Relaxed surfaces of CuTa2S4 (Pmc21)

Miller indices refer to the conventional cell with roughly a = 3.4 Å, b = 5.8 Å, c = 13.1 Å. A slab's termination, or an adsorbate's site, needn't be the most stable one. Unless it was free, the lattice is the bulk crystal's, which may come from another functional.

A (001) slab (4 Cu, 16 S and 8 Ta atoms), relaxed in r2SCAN with the first 10 atoms held:
28
Lattice="6.7246 0 0 3.3623 5.8013 0 0 0 27.9159" pbc="T T F"
S 1.681 0.968 11.795
S 5.043 0.968 11.795
S 3.362 3.857 11.771
S 6.725 3.857 11.771
Cu 3.362 3.818 13.958
Cu 6.725 3.818 13.958
S 3.362 1.918 15.23
S 6.725 1.918 15.23
S 5.043 4.871 15.155
S 8.406 4.871 15.155
Cu 3.362 1.95 7.632
S 1.644 0.945 8.644
S 5.081 0.945 8.644
S 6.725 3.848 8.723
S 3.362 3.89 8.733
Ta 6.725 1.892 10.234
Ta 5.069 4.879 10.237
Ta 8.381 4.879 10.237
Ta 3.362 1.859 10.286
Ta 6.725 3.872 16.717
Ta 1.706 1.004 16.767
Ta 5.019 1.004 16.767
Ta 3.362 3.841 16.767
S 3.362 1.947 18.335
S 6.725 1.911 18.33
S 5.011 4.862 18.303
S 8.438 4.862 18.303
Cu 6.725 3.892 19.366

A (113) slab (10 Cu, 40 S and 20 Ta atoms), relaxed in r2SCAN with the first 25 atoms held:
70
Lattice="6.7052 0 0 -1.6471 15.6709 0 0 0 26.9994" pbc="T T F"
Cu 1.716 10.647 11.512
S 1.681 15.349 12.301
S 5.023 15.332 12.282
Ta 4.986 5.42 12.629
Ta 1.7 5.406 12.665
S -0.004 7.221 12.694
S 3.338 7.244 12.702
S -0.038 11.125 12.948
S 3.359 11.173 13.012
Ta 1.633 12.997 13.03
Ta 5.052 12.968 13.057
S 1.685 2.999 13.381
S 4.993 3.076 13.402
Cu -0.069 1.489 13.484
Cu 0.03 9.027 13.928
S -0.005 13.729 14.717
S 3.337 13.712 14.699
Ta 3.3 3.8 15.045
Ta 0.014 3.785 15.082
S 1.652 5.624 15.119
S 5.015 5.601 15.11
S 4.981 9.505 15.364
S 1.673 9.553 15.428
Ta -0.053 11.376 15.446
Ta 3.366 11.348 15.474
S -0.013 9.207 6.577
S 3.375 2.751 7.338
S 3.339 10.419 7.78
S 3.273 14.507 7.991
S 0.007 14.657 8.036
Ta 1.733 8.639 8.067
Ta 4.961 8.669 8.122
Ta 3.395 0.745 8.436
S 5.038 6.319 8.435
Cu 3.372 4.661 8.543
S 1.675 6.301 8.472
Ta 6.536 0.471 8.612
Cu 3.378 12.355 8.927
S 1.631 1.364 9.999
S 4.959 1.415 10.14
Ta -0.019 7.013 10.21
Ta 3.37 7 10.234
S 1.642 8.82 10.394
S 5.062 8.886 10.427
S 1.646 12.765 10.48
S 5.041 12.782 10.554
Ta 0.003 14.618 10.612
Ta 3.346 14.633 10.605
S 3.387 4.615 10.935
S -0.048 4.688 10.971
Cu 1.623 3.181 11.13
S 3.323 1.367 15.609
S -0.013 1.281 15.695
Cu 4.697 7.494 16.209
Cu 3.298 15.311 16.164
Cu 3.029 5.907 16.907
S 5.022 12.142 17.127
S 1.615 12.232 17.113
Ta 1.672 2.04 17.247
Ta 4.99 2.068 17.264
S -0.019 3.786 17.635
S 3.324 3.809 17.701
Ta 1.784 9.902 17.849
Ta 4.844 9.85 17.842
S 3.27 7.873 17.942
Cu 1.546 14.389 17.934
S 4.997 0.035 18.405
S 1.72 0.285 18.637
S -0.031 9.069 19.091
S 3.312 10.651 19.488

A (113) slab (16 Cu, 64 S and 32 Ta atoms), relaxed in r2SCAN with the first 23 atoms held:
112
Lattice="6.7052 0 0 -1.6471 15.6709 0 0 0 34.248" pbc="T T F"
S 1.652 5.624 15.119
S 4.981 9.505 15.364
S 1.673 9.553 15.428
Ta -0.053 11.376 15.446
Ta 3.366 11.348 15.474
S -0.001 1.379 15.797
S 3.307 1.456 15.818
Cu 3.303 15.54 15.9
Cu 5.049 7.407 16.344
S 1.651 12.092 17.115
S 5.014 12.109 17.133
Ta 1.614 2.18 17.461
Ta 5.033 2.165 17.498
S -0.034 4.004 17.535
S 3.329 3.981 17.526
S -0.013 7.933 17.844
S 3.295 7.884 17.78
Ta 1.68 9.728 17.89
Ta 4.967 9.756 17.862
S 3.371 15.43 18.213
S -0.026 15.507 18.234
Cu 1.617 13.92 18.317
Cu 3.363 5.786 18.761
S -0.009 9.227 6.6
S 3.38 2.765 7.348
S 3.342 10.432 7.787
S 3.268 14.531 7.999
S -0.001 14.689 8.038
Ta 1.733 8.659 8.096
Ta 4.965 8.686 8.143
S 5.046 6.335 8.443
Ta 3.394 0.766 8.456
Cu 3.381 4.68 8.541
S 1.676 6.32 8.477
Ta 6.523 0.496 8.632
Cu 3.375 12.376 8.914
S 1.624 1.372 10.02
S 4.951 1.421 10.173
Ta -0.012 7.026 10.224
Ta 3.372 7.011 10.242
S 1.646 8.844 10.424
S 5.067 8.897 10.449
S 1.638 12.78 10.459
S 5.033 12.782 10.54
Ta -0.016 14.619 10.613
Ta 3.345 14.637 10.621
S 3.387 4.616 10.925
S -0.043 4.694 10.976
Cu 1.626 3.181 11.158
Cu 1.709 10.716 11.517
S 1.652 15.327 12.303
S 5.027 15.309 12.324
Ta 4.977 5.418 12.626
Ta 1.709 5.424 12.655
S -0.008 7.204 12.714
S 3.347 7.24 12.705
S -0.044 11.122 12.942
S 3.36 11.164 13.005
Ta 1.637 12.997 13.017
Ta 5.039 12.955 13.038
S 1.683 3.013 13.41
S 4.993 3.075 13.402
Cu -0.068 1.486 13.5
Cu 0.025 9.021 13.936
S -0.01 13.716 14.702
S 3.335 13.708 14.692
Ta 0.006 3.788 15.092
Ta 3.312 3.803 15.052
S 5.016 5.605 15.108
S -0.035 10.467 19.512
S 3.329 10.482 19.548
Ta -0.058 0.563 19.887
Ta 3.335 0.551 19.918
S 1.644 2.374 19.949
S 4.985 2.379 19.96
S 1.618 6.274 20.207
S 5.017 6.285 20.275
Ta -0.017 8.108 20.3
Ta 3.302 8.125 20.284
Cu -0.074 12.338 20.614
S 1.685 13.828 20.62
S 4.967 13.888 20.587
Cu 1.721 4.193 21.17
S 4.996 8.841 21.942
S 1.645 8.887 21.941
Ta -0.035 14.549 22.3
Ta 3.328 14.55 22.303
S -0.033 0.735 22.382
S 3.248 0.716 22.398
S -0.024 4.683 22.659
S 3.327 4.676 22.749
Ta 4.99 6.509 22.732
Ta 1.649 6.552 22.704
S 3.319 12.124 22.83
S -0.021 12.06 22.88
Cu 4.966 10.432 23.407
Cu 6.354 2.652 23.453
Cu 4.7 1.033 24.127
S -0.013 7.301 24.373
S 3.285 7.388 24.393
Ta 1.657 12.803 24.455
Ta 4.994 12.85 24.478
S -0.021 14.553 24.862
S 3.313 14.574 24.928
Ta -0.197 5.018 25.123
Ta 3.479 5.06 25.148
S 4.95 3.014 25.197
Cu 3.203 9.531 25.196
S 5.008 10.835 25.648
S 1.706 11.071 25.869
S 1.638 4.246 26.37
S 5 5.824 26.783

A (111) slab (16 Cu, 64 S and 32 Ta atoms), relaxed in r2SCAN with the first 38 atoms held:
112
Lattice="13.4105 0 0 1.686 13.337 0 0 0 26.2648" pbc="T T F"
Cu 6.735 12.309 11.463
Cu 13.441 12.309 11.463
Ta 1.7 8.476 11.598
Ta 4.986 8.477 11.559
Ta 8.405 8.476 11.598
Ta 11.691 8.477 11.559
Ta 4.967 1.712 12.026
Ta 11.672 1.712 12.026
Ta 1.68 1.696 12.062
Ta 8.386 1.696 12.062
S 4.981 13.275 12.628
S 11.686 13.275 12.628
S 6.693 0.006 12.67
S 13.398 0.006 12.67
S 1.685 6.493 13.137
S 8.39 6.493 13.137
S 4.993 6.572 13.128
S 11.698 6.572 13.128
S 3.328 3.006 13.333
S 6.67 2.984 13.322
S 10.033 3.006 13.333
S 13.375 2.984 13.322
Cu 6.636 5.123 13.78
Cu 13.342 5.123 13.78
S 5.015 9.544 13.806
S 11.721 9.544 13.806
S 1.652 9.569 13.805
S 8.358 9.569 13.805
Cu 5.049 11.675 14.302
Cu 11.754 11.675 14.302
Ta 3.3 7.842 14.398
Ta 6.719 7.842 14.437
Ta 10.005 7.842 14.398
Ta 13.424 7.842 14.437
Ta 3.281 1.078 14.865
Ta 6.699 1.061 14.901
Ta 9.986 1.078 14.865
Ta 13.405 1.061 14.901
S 5.01 9.32 7.332
S 11.716 9.32 7.332
S 5.009 2.777 7.475
S 11.714 2.777 7.475
S 1.642 3.247 7.554
S 8.348 3.247 7.554
S 1.657 7.577 7.587
S 8.363 7.577 7.587
Cu 1.649 5.402 7.845
Cu 8.354 5.402 7.845
S 1.657 10.756 8.095
S 8.362 10.756 8.095
Ta 3.23 9.032 8.841
Ta 6.804 9.023 8.806
Ta 9.935 9.032 8.841
Ta 13.509 9.023 8.806
Cu 1.689 12.774 8.956
Cu 8.394 12.774 8.956
Ta 3.372 2.477 9.209
Ta 6.632 2.458 9.237
Ta 10.078 2.477 9.209
Ta 13.337 2.458 9.237
S 4.953 0.615 9.746
S 11.659 0.615 9.746
S 1.681 0.708 9.729
S 8.386 0.708 9.729
S 3.409 7.11 10.266
S 10.115 7.11 10.266
S 6.633 7.15 10.303
S 13.338 7.15 10.303
S 1.653 3.664 10.605
S 4.995 3.707 10.565
S 8.359 3.664 10.605
S 11.7 3.707 10.565
Cu 1.659 5.806 10.922
Cu 8.365 5.806 10.922
S 3.344 10.213 10.943
S 10.049 10.213 10.943
S 6.686 10.183 10.96
S 13.391 10.183 10.96
S 3.25 12.558 15.447
S 9.956 12.558 15.447
S 6.758 12.615 15.456
S 13.463 12.615 15.456
S 3.327 5.805 15.88
S 10.033 5.805 15.88
S 6.683 5.707 15.955
S 13.388 5.707 15.955
S 1.665 2.391 16.191
S 4.962 2.395 16.208
S 8.37 2.391 16.191
S 11.668 2.395 16.208
Ta 1.602 7.245 16.818
Ta 8.307 7.245 16.818
S 3.389 8.917 16.777
S 6.625 8.943 16.773
S 10.094 8.917 16.777
S 13.33 8.943 16.773
Ta 5.037 7.079 17.116
Ta 11.743 7.079 17.116
Cu 3.898 11.054 17.089
Cu 10.603 11.054 17.089
Cu 4.907 4.382 17.212
Cu 11.613 4.382 17.212
Ta 1.653 0.421 17.502
Ta 4.944 0.389 17.5
Ta 8.358 0.421 17.502
Ta 11.65 0.389 17.5
S 4.962 12.347 18.613
S 11.667 12.347 18.613
S 4.932 5.857 19.013
S 11.637 5.857 19.013
S 6.645 0.73 19.112
S 13.35 0.73 19.112

A (012) slab (12 Cu, 48 S and 24 Ta atoms), relaxed in r2SCAN with the first 32 atoms held:
84
Lattice="6.7246 0 0 0 17.4366 0 0 0 27.8915" pbc="T T F"
S 1.681 0.911 11.65
S 5.043 0.911 11.65
S 0 5.144 11.78
S 3.362 5.144 11.78
S 0 10.297 12.362
S 3.362 10.297 12.362
S 1.681 14.576 12.468
S 5.043 14.576 12.468
Ta 0 12.744 12.818
Ta 3.362 12.744 12.818
Ta 1.681 4.665 13.523
Ta 5.043 4.665 13.523
S 0 2.851 13.79
S 3.362 2.851 13.79
Cu 0 8.69 13.847
Cu 3.362 8.69 13.847
S 1.681 7.096 13.857
S 5.043 7.096 13.857
S 1.681 12.201 14.534
S 5.043 12.201 14.534
S 0 16.415 14.645
S 3.362 16.415 14.645
Ta 1.681 14.629 14.921
Ta 5.043 14.629 14.921
Cu 0 1.192 15.216
Cu 3.362 1.192 15.216
Ta 0 6.539 15.637
Ta 3.362 6.539 15.637
S 1.681 4.771 15.98
S 5.043 4.771 15.98
S 0 9.004 16.111
S 3.362 9.004 16.111
S 0 1.269 7.447
S 0 6.471 7.938
S 3.362 6.481 7.884
S 1.688 10.093 8.128
S 5.037 10.093 8.128
Ta 0 8.495 8.918
Ta 3.362 8.477 8.924
S 3.362 16.576 9.13
Ta 1.486 0.73 9.26
Ta 5.239 0.73 9.26
Cu 0 4.839 9.438
S 1.709 3.194 9.484
S 5.015 3.194 9.484
Cu 3.362 4.943 9.48
S 0 16.308 9.549
S 0 12.46 10.251
S 3.362 12.497 10.265
S 1.679 8.174 10.633
S 5.046 8.174 10.633
Ta 1.684 10.695 10.61
Ta 5.04 10.695 10.61
Cu 3.362 14.808 10.685
Cu 0 14.652 10.901
Ta 0 2.686 11.288
Ta 3.362 2.708 11.301
S 1.681 1.102 16.714
S 5.044 1.102 16.714
S 0 14.19 16.699
S 3.362 14.176 16.748
Ta 0 16.641 17.148
Ta 3.362 16.641 17.142
Cu 0 12.289 17.723
Ta 1.674 8.476 17.843
Ta 5.05 8.476 17.843
S 1.763 10.993 18.033
S 4.961 10.993 18.033
S 0 6.648 18.138
S 3.362 6.668 18.155
Cu 3.362 12.915 18.573
S 1.681 16.195 18.948
S 5.044 16.195 18.948
Ta 1.684 1.118 18.998
Ta 5.041 1.118 18.998
Cu 0 4.682 19.041
Cu 3.362 4.695 19.044
Ta 0 10.221 19.581
S 0 2.669 19.806
S 3.362 2.677 19.795
Ta 3.362 10.474 19.806
S 1.709 8.737 20.395
S 5.015 8.737 20.395
S 3.362 12.501 20.819

A (021) slab (16 Cu, 64 S and 32 Ta atoms), relaxed in r2SCAN with the first 40 atoms held:
112
Lattice="6.7246 0 0 0 26.6704 0 0 0 26.2917" pbc="T T F"
Cu 0 13.94 11.049
Cu 3.362 13.94 11.049
Cu 0 20.691 11.423
Cu 3.362 20.691 11.423
Ta 0 11.189 11.564
Ta 3.362 11.189 11.564
Ta 1.681 24.548 11.637
Ta 5.043 24.548 11.637
Ta 1.681 4.637 12.049
Ta 5.043 4.637 12.049
Ta 0 17.981 12.125
Ta 3.362 17.981 12.125
S 0 6.332 12.677
S 3.362 6.332 12.677
S 1.681 19.752 12.712
S 5.043 19.752 12.712
S 1.681 26.509 13.112
S 5.043 26.509 13.112
S 0 13.111 13.179
S 3.362 13.111 13.179
S 0 3.362 13.366
S 3.362 3.362 13.366
S 1.681 16.671 13.359
S 5.043 16.671 13.359
S 0 10.13 13.817
S 3.362 10.13 13.817
S 1.681 23.444 13.834
S 5.043 23.444 13.834
Cu 0 1.235 13.88
Cu 3.362 1.235 13.88
Cu 0 7.986 14.255
Cu 3.362 7.986 14.255
Ta 0 25.155 14.395
Ta 3.362 25.155 14.395
Ta 1.681 11.844 14.468
Ta 5.043 11.844 14.468
Ta 1.681 18.604 14.88
Ta 5.043 18.604 14.88
Ta 0 5.277 14.956
Ta 3.362 5.277 14.956
S 5.033 23.839 7.371
S 3.507 2.456 7.472
S 0.1 2.657 7.483
S 0.069 11.649 7.479
S 0.001 16.926 7.556
S 3.362 16.924 7.555
S 1.655 25.662 7.625
S 3.425 9.351 7.783
S 1.675 22.334 8.1
S 0.056 8.64 8.229
Cu 2.975 0.659 8.626
Cu 0.413 0.811 8.696
Ta 0.179 24.028 8.798
Ta 3.157 24.044 8.785
Cu 0.074 6.578 8.917
Ta 1.591 10.45 8.912
Ta 5.235 10.504 8.866
Ta 1.681 17.338 9.242
Ta 5.044 17.335 9.233
Cu 4.693 7.858 9.272
Ta 3.357 3.559 9.422
Ta 0.004 3.728 9.449
S 1.786 5.451 9.655
S 4.934 5.525 9.651
S 3.364 19.086 9.806
S 6.723 19.087 9.807
S 1.698 12.51 10.217
S 5.038 12.52 10.211
S 3.387 25.885 10.377
S 6.697 25.888 10.359
S 3.365 16.051 10.575
S 6.724 16.051 10.581
S 1.665 2.471 10.739
S 5.065 2.509 10.736
S 3.377 22.849 10.944
S 6.708 22.847 10.951
S 1.681 9.428 11.076
S 5.03 9.416 11.063
S 3.379 20.369 15.404
S 6.711 20.391 15.396
S 1.671 7.113 15.611
S 5.054 7.112 15.612
S 1.786 13.939 15.85
S 4.963 13.928 15.864
S 3.401 0.568 16.028
S 0.024 0.469 16.052
S 1.706 3.897 16.21
S 5.019 3.897 16.209
Cu 0.014 15.189 16.153
S 3.356 17.268 16.27
S 6.721 17.335 16.258
S 3.458 23.973 16.7
S 6.704 24.068 16.724
S 1.719 10.793 16.805
S 5.027 10.809 16.81
Ta 0.024 12.501 16.832
Ta 1.8 25.694 16.896
Ta 3.358 12.599 17.153
Cu 3.731 21.865 17.243
Cu 6.495 21.935 17.218
Ta 4.975 25.812 17.194
Cu 3.339 15.329 17.319
Ta 3.133 19.305 17.493
Ta 0.249 19.356 17.496
Ta 1.659 5.798 17.56
Ta 5.066 5.796 17.56
S 1.697 21.034 18.429
S 5.05 20.439 18.645
S 3.362 6.507 19.012
S 3.364 13.86 19.047
S 0.001 5.526 19.191
S 4.963 26.281 19.325

A (023) slab (10 Cu, 40 S and 20 Ta atoms), relaxed in r2SCAN with the first 25 atoms held:
70
Lattice="3.3623 0 0 0 31.3137 0 0 0 26.9603" pbc="T T F"
Cu 0 30.86 11.429
S 1.681 10.543 12.276
S 0 26.226 12.273
Ta 0 4.782 12.585
Ta 1.681 20.489 12.644
S 1.681 2.985 12.68
S 0 18.655 12.657
Ta 1.681 12.895 12.995
S 0 14.702 12.968
S 1.681 30.45 12.969
Ta 0 28.587 13.063
S 1.681 22.85 13.311
S 0 7.159 13.396
Cu 0 24.43 13.521
Cu 0 16.815 13.84
S 0 12.182 14.684
S 1.681 27.812 14.688
Ta 0 22.052 14.996
S 0 4.61 15.068
Ta 1.681 6.444 15.055
S 1.681 20.254 15.092
S 0 0.657 15.38
S 1.681 16.405 15.381
Ta 1.681 30.164 15.406
Ta 0 14.543 15.474
S 1.681 0.959 6.585
S 0 23.021 7.391
S 0 15.508 7.587
Ta 0 1.786 7.971
S 0 11.609 7.976
S 1.681 26.617 8.045
Ta 1.681 17.108 8.278
S 1.681 19.492 8.405
S 0 4.048 8.479
Ta 1.681 9.942 8.473
Ta 0 24.919 8.614
Cu 0 21.211 8.666
Cu 0 13.687 8.918
S 0 8.858 9.834
Ta 1.681 3.233 10.201
Ta 0 18.852 10.215
S 0 1.369 10.28
S 1.681 24.371 10.262
S 1.681 13.204 10.532
S 1.681 17.003 10.549
S 0 28.687 10.494
Ta 0 11.313 10.586
Ta 1.681 26.862 10.591
S 1.681 5.577 10.889
S 0 21.232 10.977
Cu 0 7.13 11.138
S 1.681 8.902 15.542
S 0 24.55 15.689
Cu 0 2.763 16.313
Cu 0 10.714 16.319
Cu 0 19.847 16.847
S 0 29.365 17.078
Ta 0 8.168 17.172
S 1.681 13.852 17.207
Ta 1.681 23.802 17.224
S 1.681 6.454 17.611
Ta 1.681 16.207 17.63
S 0 22.036 17.618
Ta 0 0.445 17.927
S 1.681 2.351 17.868
Cu 0 27.247 17.916
S 0 17.911 18.033
S 1.681 25.793 18.428
S 0 10.02 18.455
S 1.681 31.01 19.461

A (023) slab (16 Cu, 64 S and 32 Ta atoms), relaxed in r2SCAN with the first 25 atoms held:
112
Lattice="3.3623 0 0 0 31.3137 0 0 0 34.1944" pbc="T T F"
S 0 4.61 15.068
Ta 1.681 6.444 15.055
S 1.681 20.254 15.092
S 0 0.657 15.38
S 1.681 16.405 15.381
Ta 1.681 30.164 15.406
Ta 0 14.543 15.474
S 1.681 8.805 15.722
S 0 24.428 15.807
Cu 0 10.385 15.932
Cu 0 2.77 16.251
S 1.681 13.767 17.099
S 0 29.451 17.095
Ta 0 8.007 17.408
S 1.681 6.209 17.503
S 0 21.879 17.48
Ta 1.681 23.713 17.467
S 1.681 2.361 17.792
Ta 1.681 16.119 17.817
S 0 17.926 17.791
Ta 0 0.498 17.885
S 1.681 26.074 18.133
S 0 10.383 18.218
Cu 0 27.654 18.344
Cu 0 20.039 18.663
S 1.681 0.895 6.623
S 0 15.535 7.428
S 0 22.946 7.421
S 0 11.713 7.93
Ta 0 1.747 7.994
S 1.681 26.517 8.094
Ta 1.681 10.033 8.432
Ta 1.681 17.018 8.364
S 1.681 19.393 8.44
S 0 4.015 8.477
Cu 0 21.111 8.66
Ta 0 24.824 8.673
Cu 0 13.833 8.911
S 0 8.925 9.79
Ta 1.681 3.22 10.201
S 0 1.334 10.305
Ta 0 18.792 10.284
S 1.681 24.296 10.329
Ta 0 11.409 10.508
S 1.681 13.297 10.511
S 0 28.594 10.466
S 1.681 16.953 10.645
Ta 1.681 26.786 10.644
S 1.681 5.588 10.886
S 0 21.193 10.958
Cu 0 7.176 11.119
Cu 0 30.721 11.356
S 1.681 10.651 12.169
S 0 26.2 12.358
Ta 0 4.797 12.59
Ta 1.681 20.48 12.626
S 1.681 3.005 12.661
S 0 18.688 12.749
S 1.681 30.408 12.935
Ta 1.681 12.966 12.998
S 0 14.752 12.962
Ta 0 28.546 13.038
S 1.681 22.828 13.329
S 0 7.176 13.399
Cu 0 24.393 13.555
Cu 0 16.837 13.892
S 0 12.184 14.656
S 1.681 27.817 14.69
Ta 0 22.047 15.015
S 0 15.404 19.469
S 1.681 31.05 19.521
Ta 0 25.26 19.841
S 0 7.872 19.877
Ta 1.681 9.666 19.875
S 1.681 23.463 19.912
S 0 3.84 20.132
S 1.681 19.619 20.215
Ta 1.681 2.072 20.284
Ta 0 17.748 20.289
S 1.681 12.016 20.549
Cu 0 13.577 20.622
S 0 27.621 20.608
Cu 0 5.949 20.827
S 1.681 16.903 21.879
S 0 1.417 22.019
Ta 1.681 26.894 22.242
S 1.681 5.74 22.337
Ta 0 11.373 22.306
S 1.681 9.501 22.411
S 0 25.062 22.351
Ta 0 3.834 22.648
Ta 1.681 19.214 22.623
S 0 21.04 22.742
S 1.681 29.367 22.743
S 0 13.86 22.86
Cu 0 23.197 23.603
Cu 0 31.205 23.587
Cu 0 9.192 24.109
S 0 18.464 24.326
S 1.681 3.263 24.412
Ta 1.681 13.122 24.428
Ta 0 28.633 24.372
Ta 1.681 5.626 24.607
S 1.681 26.922 24.809
S 0 11.384 24.892
S 0 7.249 25.245
Cu 0 16.426 25.229
Ta 0 20.848 25.235
S 1.681 22.75 25.169
S 0 30.455 25.694
S 1.681 15.02 25.752
S 1.681 20.061 26.749

A (034) slab (14 Cu, 56 S and 28 Ta atoms), relaxed in r2SCAN with the first 42 atoms held:
98
Lattice="3.3623 0 0 0 45.4225 0 0 0 26.0435" pbc="T T F"
Ta 1.681 9.199 10.806
S 0 14.969 10.775
S 0 22.551 10.793
S 0 3.45 10.902
S 0 11.005 10.876
Ta 1.681 16.801 10.859
S 1.681 30.589 11.629
Ta 0 32.39 11.629
S 1.681 38.158 11.626
S 1.681 19.124 11.65
Ta 0 24.866 11.707
S 1.681 26.731 11.713
Cu 0 13.069 11.859
Cu 0 20.69 11.944
S 0 0.816 12.437
Ta 1.681 2.648 12.521
S 0 8.398 12.455
Ta 1.681 40.469 12.468
S 0 42.275 12.538
S 0 34.72 12.564
S 1.681 4.971 13.313
S 1.681 16.436 13.291
Ta 0 18.237 13.291
S 1.681 24.005 13.289
Ta 0 10.713 13.37
S 1.681 12.578 13.375
Cu 0 44.339 13.521
Cu 0 6.537 13.606
Ta 1.681 26.316 14.131
S 0 32.086 14.099
S 0 39.667 14.118
S 0 20.567 14.227
S 0 28.122 14.2
Ta 1.681 33.918 14.184
S 1.681 2.284 14.953
Ta 0 4.084 14.953
S 1.681 9.853 14.951
S 1.681 36.24 14.975
Ta 0 41.983 15.032
S 1.681 43.848 15.037
Cu 0 30.186 15.183
Cu 0 37.807 15.269
S 1.681 14.844 7.051
S 3.362 43.342 7.163
S 0 39.447 7.393
S 1.838 5.872 7.457
S 0 22.483 7.639
S 0 31.649 7.587
Ta 1.681 37.754 7.804
Ta 1.68 44.86 8.04
S 1.672 1.787 8.299
S 1.721 9.113 8.312
Cu 0 41.484 8.446
Ta 0 15.544 8.499
Ta 0.045 7.304 8.671
S 0 29.034 9.002
Cu 2.698 4.614 9.107
Ta 1.681 23.376 9.128
Ta 1.681 30.857 9.116
S 0 36.593 9.103
S 0 17.749 9.195
S 0 25.212 9.182
Ta 3.359 1.071 10.017
S 1.681 33.217 9.963
Ta 0 39.01 9.977
S 1.681 40.901 10.025
Cu 0 27.27 10.258
Cu 0 34.775 10.289
S 1.677 44.632 10.299
S 1.711 6.774 10.398
S 0.036 14.015 15.703
S 0.004 6.538 15.784
Ta 1.712 12.144 15.814
S 3.334 17.863 15.758
S 3.362 25.56 15.786
Ta 1.667 19.712 15.865
Ta 0.001 35.403 16.53
Cu 3.347 23.559 16.585
Cu 3.362 1.768 16.68
S 1.666 22.115 16.7
Ta 3.362 27.878 16.738
S 1.681 29.76 16.747
S 1.681 41.194 16.722
S 1.682 33.653 16.779
Cu 3.044 16.006 16.927
Ta 1.685 5.686 17.27
Ta 1.681 43.52 17.271
S 0.033 11.192 17.486
S 0.003 3.907 17.565
S 3.351 37.261 17.757
S 0 45.199 17.771
Ta 0.086 13.538 17.977
Ta 3.346 20.915 18.028
Cu 0.02 9.013 18.119
S 1.681 27.034 18.244
S 1.664 19.206 18.379
S 1.699 7.582 18.633
S 1.784 15.126 18.75
